Relaxed crystal structures

ScGa2Ge (P4/mmm), relaxed in r2SCAN:
{"group": "P4/mmm", "cell": {"a": 4.002, "c": 4.333}, "sites": [["Sc", "1a", 0, 0, 0], ["Ge", "1c", 0.5, 0.5, 0], ["Ga", "2e", 0, 0.5, 0.5]]}

ScZnGaGe (Pmmm), relaxed in r2SCAN:
{"group": "Pmmm", "cell": {"a": 3.945, "b": 4.006, "c": 4.252}, "sites": [["Sc", "1a", 0, 0, 0], ["Ge", "1f", 0.5, 0.5, 0], ["Ga", "1d", 0.5, 0, 0.5], ["Zn", "1g", 0, 0.5, 0.5]]}

Sc3Al8Ge (C2/m), relaxed in r2SCAN:
{"group": "C2/m", "cell": {"a": 9.998, "b": 5.772, "c": 7.078, "beta": 90.47}, "sites": [["Ge", "2a", 0, 0, 0], ["Sc", "2b", 0, 0.5, 0], ["Sc", "4i", 0.1639, 0, 0.3268], ["Al", "4i", 0.6673, 0, 0.3329], ["Al", "4e", 0.25, 0.25, 0], ["Al", "8j", 0.9147, 0.2528, 0.3381]]}

Sc3Ga2Al6Ge (C2/m), relaxed in r2SCAN:
{"group": "C2/m", "cell": {"a": 10.013, "b": 5.746, "c": 7.061, "beta": 90.68}, "sites": [["Ge", "2a", 0, 0, 0], ["Sc", "2b", 0, 0.5, 0], ["Sc", "4i", 0.1647, 0, 0.329], ["Ga", "4i", 0.6671, 0, 0.3325], ["Al", "4e", 0.25, 0.25, 0], ["Al", "8j", 0.9149, 0.2516, 0.3366]]}

Sc3Al8Ge (Cmmm), no spin, relaxed in r2SCAN:
{"group": "Cmmm", "cell": {"a": 17.22, "b": 5.774, "c": 4.122}, "sites": [["Ge", "2a", 0, 0, 0], ["Sc", "2b", 0.5, 0, 0], ["Sc", "4g", 0.1638, 0, 0], ["Al", "4g", 0.3328, 0, 0], ["Al", "4f", 0.25, 0.25, 0.5], ["Al", "8q", 0.084, 0.2543, 0.5]]}

Sc3Al8Ge (Pmmm), no spin, relaxed in r2SCAN:
{"group": "Pmmm", "cell": {"a": 4.062, "b": 4.126, "c": 12.219}, "sites": [["Ge", "1a", 0, 0, 0], ["Al", "1f", 0.5, 0.5, 0], ["Sc", "2s", 0.5, 0, 0.1618], ["Al", "2r", 0, 0.5, 0.1697], ["Al", "2q", 0, 0, 0.3325], ["Al", "2t", 0.5, 0.5, 0.3326], ["Sc", "1d", 0.5, 0, 0.5], ["Al", "1g", 0, 0.5, 0.5]]}

Sc3Al8Ge (Pmmm), relaxed in r2SCAN:
{"group": "Pmmm", "cell": {"a": 4.062, "b": 4.126, "c": 12.219}, "sites": [["Ge", "1a", 0, 0, 0], ["Al", "1f", 0.5, 0.5, 0], ["Sc", "2s", 0.5, 0, 0.1618], ["Al", "2r", 0, 0.5, 0.1697], ["Al", "2q", 0, 0, 0.3325], ["Al", "2t", 0.5, 0.5, 0.3326], ["Sc", "1d", 0.5, 0, 0.5], ["Al", "1g", 0, 0.5, 0.5]]}

Sc3ZnAl7Ge (Pmmm), relaxed in r2SCAN:
{"group": "Pmmm", "cell": {"a": 4.061, "b": 4.11, "c": 12.153}, "sites": [["Ge", "1a", 0, 0, 0], ["Zn", "1f", 0.5, 0.5, 0], ["Sc", "2s", 0.5, 0, 0.1614], ["Al", "2r", 0, 0.5, 0.167], ["Al", "2q", 0, 0, 0.3315], ["Al", "2t", 0.5, 0.5, 0.3313], ["Sc", "1d", 0.5, 0, 0.5], ["Al", "1g", 0, 0.5, 0.5]]}

Sc3CuAl7Ge (Pmmm), relaxed in r2SCAN:
{"group": "Pmmm", "cell": {"a": 4.041, "b": 4.098, "c": 12.058}, "sites": [["Ge", "1a", 0, 0, 0], ["Cu", "1f", 0.5, 0.5, 0], ["Sc", "2s", 0.5, 0, 0.1603], ["Al", "2r", 0, 0.5, 0.1589], ["Al", "2q", 0, 0, 0.3296], ["Al", "2t", 0.5, 0.5, 0.3294], ["Sc", "1d", 0.5, 0, 0.5], ["Al", "1g", 0, 0.5, 0.5]]}

Sc3Zn2Al6Ge (Pmmm), relaxed in PBEsol:
{"group": "Pmmm", "cell": {"a": 4.031, "b": 4.091, "c": 12.038}, "sites": [["Ge", "1a", 0, 0, 0], ["Zn", "1f", 0.5, 0.5, 0], ["Sc", "2s", 0.5, 0, 0.1622], ["Al", "2r", 0, 0.5, 0.1673], ["Al", "2q", 0, 0, 0.3343], ["Al", "2t", 0.5, 0.5, 0.3344], ["Sc", "1d", 0.5, 0, 0.5], ["Zn", "1g", 0, 0.5, 0.5]]}

Sc3MgAl7Ge (Pmmm), relaxed in r2SCAN:
{"group": "Pmmm", "cell": {"a": 4.076, "b": 4.131, "c": 12.389}, "sites": [["Ge", "1a", 0, 0, 0], ["Mg", "1f", 0.5, 0.5, 0], ["Sc", "2s", 0.5, 0, 0.1699], ["Al", "2r", 0, 0.5, 0.1753], ["Al", "2q", 0, 0, 0.3355], ["Al", "2t", 0.5, 0.5, 0.3352], ["Sc", "1d", 0.5, 0, 0.5], ["Al", "1g", 0, 0.5, 0.5]]}

Sc3ZnAl7Ge (P-1), relaxed in r2SCAN:
{"group": "P-1", "cell": {"a": 5.748, "b": 5.77, "c": 7.045, "alpha": 90.42, "beta": 90.06, "gamma": 119.93}, "sites": [["Ge", "1a", 0, 0, 0], ["Sc", "1d", 0.5, 0, 0], ["Zn", "1c", 0, 0.5, 0], ["Al", "1e", 0.5, 0.5, 0], ["Sc", "2i", 0.1639, 0.3266, 0.3287], ["Al", "2i", 0.6687, 0.3359, 0.3316], ["Al", "2i", 0.6597, 0.8307, 0.3385], ["Al", "2i", 0.1654, 0.827, 0.3354]]}

Sc3ZnAl7Ge (I4/mmm), relaxed in r2SCAN:
{"group": "I4/mmm", "cell": {"a": 4.039, "c": 50.282}, "sites": [["Al", "4c", 0, 0.5, 0], ["Sc", "4e", 0, 0, 0.0408], ["Al", "4e", 0, 0, 0.4591], ["Al", "8g", 0, 0.5, 0.0818], ["Sc", "4e", 0, 0, 0.1226], ["Al", "4e", 0, 0, 0.377], ["Al", "8g", 0, 0.5, 0.1634], ["Sc", "4e", 0, 0, 0.2049], ["Ge", "4e", 0, 0, 0.2905], ["Zn", "4d", 0, 0.5, 0.25]]}

Sc3ZnAl7Ge (Cmcm), relaxed in r2SCAN:
{"group": "Cmcm", "cell": {"a": 4.036, "b": 50.521, "c": 4.027}, "sites": [["Zn", "4c", 0, 0.9815, 0.25], ["Al", "4c", 0, 0.5191, 0.25], ["Sc", "4c", 0, 0.0605, 0.25], ["Al", "4c", 0, 0.4406, 0.25], ["Al", "4c", 0, 0.8993, 0.25], ["Al", "4c", 0, 0.6008, 0.25], ["Sc", "4c", 0, 0.1418, 0.25], ["Al", "4c", 0, 0.3589, 0.25], ["Al", "4c", 0, 0.818, 0.25], ["Al", "4c", 0, 0.6821, 0.25], ["Sc", "4c", 0, 0.2258, 0.25], ["Ge", "4c", 0, 0.2798, 0.25]]}
